Relaxed structures from a DFT study of these cases:
- Pt (Fm-3m)
- pseudomorphic Pt on monolayer WSe2

They can include metastable forms and reference structures, such as a clean host or a free molecule. Learned potentials proposed many of the starting structures, and made any amorphous part.

Whole layers (PtSe2W), relaxed in r2SCAN+rVV10:
4
Lattice="3.2994 0 0 1.6497 2.8574 0 0 0 25.3" pbc="T T F"
Se 1.65 1.179 1.93
W 3.299 0.229 3.589
Se 1.65 1.23 5.287
Pt 3.299 1.172 7.178

Whole layers (PtSe2W), relaxed in r2SCAN+rVV10:
4
Lattice="3.2994 0 0 1.6497 2.8574 0 0 0 25.3" pbc="T T F"
Se 1.65 0.953 1.981
W 0 0 3.635
Se 1.65 0.953 5.337
Pt 0 0 7.03

Whole layers (PtSe2W, net moment 0.9 μB), relaxed in r2SCAN+rVV10:
4
Lattice="3.2994 0 0 1.6497 2.8574 0 0 0 25.3" pbc="T T F"
Se 1.65 0.948 2.04
W 1.65 2.853 3.706
Se 1.65 0.949 5.368
Pt 1.65 0.966 7.729

Whole layers (PtSe2W), relaxed in r2SCAN+rVV10:
4
Lattice="3.2994 0 0 1.6497 2.8574 0 0 0 25.3" pbc="T T F"
Se 1.661 0.959 1.995
W 0.009 0.005 3.654
Se 1.617 0.933 5.351
Pt 4.137 2.389 7.243

Whole layers (PtSe2W, net moment 0.6 μB), relaxed in PBEsol:
4
Lattice="3.2707 0 0 1.6354 2.8325 0 0 0 25.0799" pbc="T T F"
Se 1.635 0.942 1.996
W 1.635 2.831 3.673
Se 1.635 0.943 5.344
Pt 1.635 0.949 7.689

Whole layers (PtSe2W, net moment 0.5 μB), relaxed in rev-vdW-DF2:
4
Lattice="3.3045 0 0 1.6523 2.8618 0 0 0 25.3392" pbc="T T F"
Se 1.652 0.952 2.022
W 1.652 2.86 3.708
Se 1.652 0.952 5.387
Pt 1.652 0.96 7.769

Whole layers (Pt2Se2W), relaxed in r2SCAN+rVV10:
5
Lattice="3.2994 0 0 1.6497 2.8574 0 0 0 25.3" pbc="T T F"
Se 1.65 1.082 1.826
W 3.299 0.131 3.486
Se 1.65 1.11 5.188
Pt 3.299 1.312 7.452
Pt 1.65 0.393 9.15

Whole layers (Pt2Se2W, net moment 0.7 μB), relaxed in r2SCAN+rVV10:
5
Lattice="3.2994 0 0 1.6497 2.8574 0 0 0 25.3" pbc="T T F"
Se 1.65 0.902 1.939
W 1.65 2.808 3.595
Se 1.65 0.941 5.306
Pt 3.299 1.149 7.375
Pt 1.65 2.039 9.107

Whole layers (Pt2Se2W, net moment 1.1 μB), relaxed in r2SCAN+rVV10:
5
Lattice="3.2994 0 0 1.6497 2.8574 0 0 0 25.3" pbc="T T F"
Se 1.65 1.714 1.725
W 3.299 0.762 3.388
Se 1.65 1.714 5.06
Pt 1.65 1.715 7.513
Pt 3.299 2.667 9.268

Whole layers (Pt2Se2W), relaxed in r2SCAN+rVV10:
5
Lattice="3.2994 0 0 1.6497 2.8574 0 0 0 25.3" pbc="T T F"
Se 1.65 0.952 2.007
W 0 0 3.661
Se 1.65 0.952 5.374
Pt 0 0 7.08
Pt 3.299 1.905 8.832

Whole layers (Pt2Se2W, net moment 1.1 μB), relaxed in r2SCAN+rVV10:
5
Lattice="3.2994 0 0 1.6497 2.8574 0 0 0 25.3" pbc="T T F"
Se 1.486 1.618 1.767
W 3.136 0.666 3.432
Se 1.486 1.619 5.103
Pt 1.483 1.62 7.555
Pt 3.133 0.668 9.316

Whole layers (Pt2Se2W), relaxed in PBEsol:
5
Lattice="3.2707 0 0 1.6354 2.8325 0 0 0 25.0799" pbc="T T F"
Se 1.635 0.947 1.98
W 3.271 0.002 3.654
Se 1.635 0.947 5.338
Pt 1.635 0.947 7.796
Pt 3.271 1.892 9.541

Whole layers (Pt2Se2W), relaxed in rev-vdW-DF2:
5
Lattice="3.3045 0 0 1.6523 2.8618 0 0 0 25.3392" pbc="T T F"
Se 1.652 0.96 2.005
W 3.305 0.006 3.687
Se 1.652 0.96 5.378
Pt 1.652 0.952 7.88
Pt 3.304 1.906 9.636

Whole layers (Pt3Se2W), relaxed in r2SCAN+rVV10:
6
Lattice="3.2994 0 0 1.6497 2.8574 0 0 0 25.3" pbc="T T F"
Se 1.65 0.979 2.04
W 3.299 0.026 3.705
Se 1.65 0.978 5.378
Pt 1.65 0.928 7.877
Pt 3.299 1.885 9.656
Pt 1.65 2.835 11.377

Whole layers (Pt3Se2W), relaxed in r2SCAN+rVV10:
6
Lattice="3.2994 0 0 1.6497 2.8574 0 0 0 25.3" pbc="T T F"
Se 1.65 0.966 2.055
W 3.299 0.013 3.719
Se 1.65 0.966 5.392
Pt 1.65 0.942 7.843
Pt 3.299 1.896 9.644
Pt 1.65 0.943 11.38

Whole layers (Pt3Se2W), relaxed in r2SCAN+rVV10:
6
Lattice="3.2994 0 0 1.6497 2.8574 0 0 0 25.3" pbc="T T F"
Se 1.596 0.923 2.096
W 4.896 2.829 3.76
Se 1.602 0.927 5.434
Pt 1.995 1.154 7.897
Pt 3.605 2.083 9.672
Pt 0.328 0.191 11.394

Whole layers (Pt3Se2W), relaxed in r2SCAN+rVV10:
6
Lattice="3.2994 0 0 1.6497 2.8574 0 0 0 25.3" pbc="T T F"
Se 1.65 0.969 2.052
W 3.299 0.017 3.717
Se 1.65 0.969 5.388
Pt 1.65 0.936 7.847
Pt 1.65 2.846 9.648
Pt 1.65 0.941 11.386

Whole layers (Pt3Se2W), relaxed in r2SCAN+rVV10:
6
Lattice="3.2994 0 0 1.6497 2.8574 0 0 0 25.3" pbc="T T F"
Se 1.65 0.983 2.034
W 3.299 0.03 3.699
Se 1.65 0.982 5.372
Pt 1.65 0.924 7.88
Pt 1.65 2.834 9.665
Pt 3.299 1.879 11.388

Whole layers (Pt3Se2W), relaxed in r2SCAN+rVV10:
6
Lattice="3.2994 0 0 1.6497 2.8574 0 0 0 25.3" pbc="T T F"
Se 1.7 0.984 2.093
W 0.05 0.031 3.757
Se 1.7 0.984 5.431
Pt 1.303 0.754 7.899
Pt 4.646 2.684 9.677
Pt 2.972 1.718 11.401

Whole layers (Pt3Se2W), relaxed in r2SCAN+rVV10:
6
Lattice="3.2994 0 0 1.6497 2.8574 0 0 0 25.3" pbc="T T F"
Se 1.65 1.135 1.862
W 3.299 0.181 3.522
Se 1.65 1.161 5.225
Pt 3.299 1.303 7.398
Pt 1.65 2.204 9.179
Pt 3.299 1.229 10.919

Whole layers (Pt3Se2W), relaxed in r2SCAN+rVV10:
6
Lattice="3.2994 0 0 1.6497 2.8574 0 0 0 25.3" pbc="T T F"
Se 1.129 1.192 1.769
W 2.778 0.239 3.433
Se 1.125 1.194 5.107
Pt 4.08 1.381 7.581
Pt 2.465 2.313 9.356
Pt 2.446 0.419 11.078

Whole layers (Pt3Se2W), relaxed in r2SCAN+rVV10:
6
Lattice="3.2994 0 0 1.6497 2.8574 0 0 0 25.3" pbc="T T F"
Se 1.65 0.852 1.879
W 1.65 2.757 3.539
Se 1.65 0.871 5.237
Pt 3.299 1.25 7.488
Pt 1.65 2.162 9.229
Pt 1.65 0.274 10.952

Whole layers (Pt3Se2W), relaxed in r2SCAN+rVV10:
6
Lattice="3.2994 0 0 1.6497 2.8574 0 0 0 25.3" pbc="T T F"
Se 2.157 1.238 1.783
W 0.508 0.285 3.447
Se 2.158 1.238 5.121
Pt 2.537 1.018 7.593
Pt 0.845 0.09 9.372
Pt 4.167 1.981 11.096

Whole layers (Pt3Se2W), relaxed in r2SCAN+rVV10:
6
Lattice="3.2994 0 0 1.6497 2.8574 0 0 0 25.3" pbc="T T F"
Se 1.65 1.359 1.879
W 3.299 0.408 3.541
Se 1.65 1.382 5.235
Pt 3.299 1.352 7.515
Pt 1.65 0.443 9.26
Pt 1.65 2.336 10.982

Whole layers (Pt3Se2W), relaxed in r2SCAN+rVV10:
6
Lattice="3.2994 0 0 1.6497 2.8574 0 0 0 25.3" pbc="T T F"
Se 1.65 0.416 1.792
W 1.65 2.322 3.452
Se 1.65 0.451 5.155
Pt 3.299 0.482 7.341
Pt 3.299 2.439 9.125
Pt 3.299 0.557 10.86

Whole layers (Pt3Se2W), relaxed in r2SCAN+rVV10:
6
Lattice="3.2994 0 0 1.6497 2.8574 0 0 0 25.3" pbc="T T F"
Se 1.514 1.613 1.706
W 3.163 0.661 3.37
Se 1.514 1.613 5.044
Pt 1.511 2.062 7.515
Pt 3.16 1.06 9.293
Pt 1.511 0.134 11.017

Whole layers (Pt3Se2W), relaxed in PBEsol:
6
Lattice="3.2707 0 0 1.6354 2.8325 0 0 0 25.0799" pbc="T T F"
Se 1.635 0.945 1.978
W 3.271 0.001 3.651
Se 1.635 0.945 5.333
Pt 1.635 0.947 7.809
Pt 3.27 1.891 9.614
Pt 3.271 0.003 11.367

Whole layers (Pt3Se2W), relaxed in rev-vdW-DF2:
6
Lattice="3.3045 0 0 1.6523 2.8618 0 0 0 25.3392" pbc="T T F"
Se 1.648 0.973 2.001
W 3.3 0.019 3.683
Se 1.648 0.972 5.373
Pt 1.657 0.938 7.899
Pt 3.309 1.895 9.71
Pt 1.657 2.847 11.471
